Relaxed structures: R3m InSe(0001) on R-3c AlF3(01-12)

5 cells of InSe(0001) on 3 of AlF3(01-12), with [10-10] along [20-2-1]; the film is strained by +4.2% and −1.5% in the plane and −0.8% along its normal. The learned potential PET-MAD placed the film on the substrate, for up to three pairs of terminations. DFT then relaxed up to 6 Å on each side of the interface, with the rest of the substrate held and the rest of the film rigid, and the same atoms of each slab alone.

The strained slab of R3m InSe(0001) alone (30 In and 30 Se atoms), relaxed in r2SCAN+rVV10:
60
Lattice="4.7951 4.9969 0 -9.5902 4.9969 0 0 0 35.84" pbc="T T F"
Se -3.605 1.934 6.912
Se 0.231 2.934 6.914
Se -6.482 4.932 6.912
Se -2.647 5.932 6.911
Se -5.524 8.929 6.913
In -1.366 1.223 8.155
In -4.244 4.222 8.154
In -0.408 5.221 8.154
In -7.122 7.218 8.155
In -3.285 8.219 8.154
In -4.251 4.215 10.95
In -0.416 5.214 10.949
In -7.128 7.213 10.95
In -3.292 8.213 10.949
In -1.374 1.217 10.95
Se -3.613 1.93 12.186
Se 0.223 2.929 12.186
Se -6.49 4.928 12.186
Se -2.654 5.928 12.186
Se -5.531 8.926 12.186
Se -2.016 3.616 15.284
Se 1.82 4.615 15.284
Se -8.729 5.615 15.284
Se -4.893 6.614 15.284
Se -1.057 7.613 15.284
In -3.612 1.902 16.523
In 0.224 2.901 16.523
In -6.49 4.9 16.523
In -2.654 5.899 16.523
In -5.531 8.898 16.523
In -3.613 1.889 19.314
In 0.223 2.888 19.314
In -6.49 4.887 19.314
In -2.654 5.886 19.314
In -5.531 8.884 19.314
Se -2.015 3.596 20.554
Se 1.821 4.595 20.554
Se -8.728 5.594 20.554
Se -4.892 6.594 20.554
Se -1.056 7.593 20.554
Se -1.377 1.284 23.652
Se -4.254 4.282 23.652
Se -0.418 5.282 23.652
Se -7.131 7.28 23.652
Se -3.295 8.28 23.652
In -2.014 3.567 24.892
In 1.822 4.567 24.892
In -8.727 5.566 24.892
In -4.891 6.566 24.892
In -1.055 7.565 24.892
In -2.022 3.579 27.688
In 1.814 4.579 27.688
In -8.735 5.578 27.688
In -4.899 6.577 27.688
In -1.063 7.577 27.688
Se -1.383 1.291 28.929
Se -4.26 4.289 28.929
Se -0.424 5.288 28.929
Se -7.137 7.287 28.929
Se -3.301 8.287 28.929
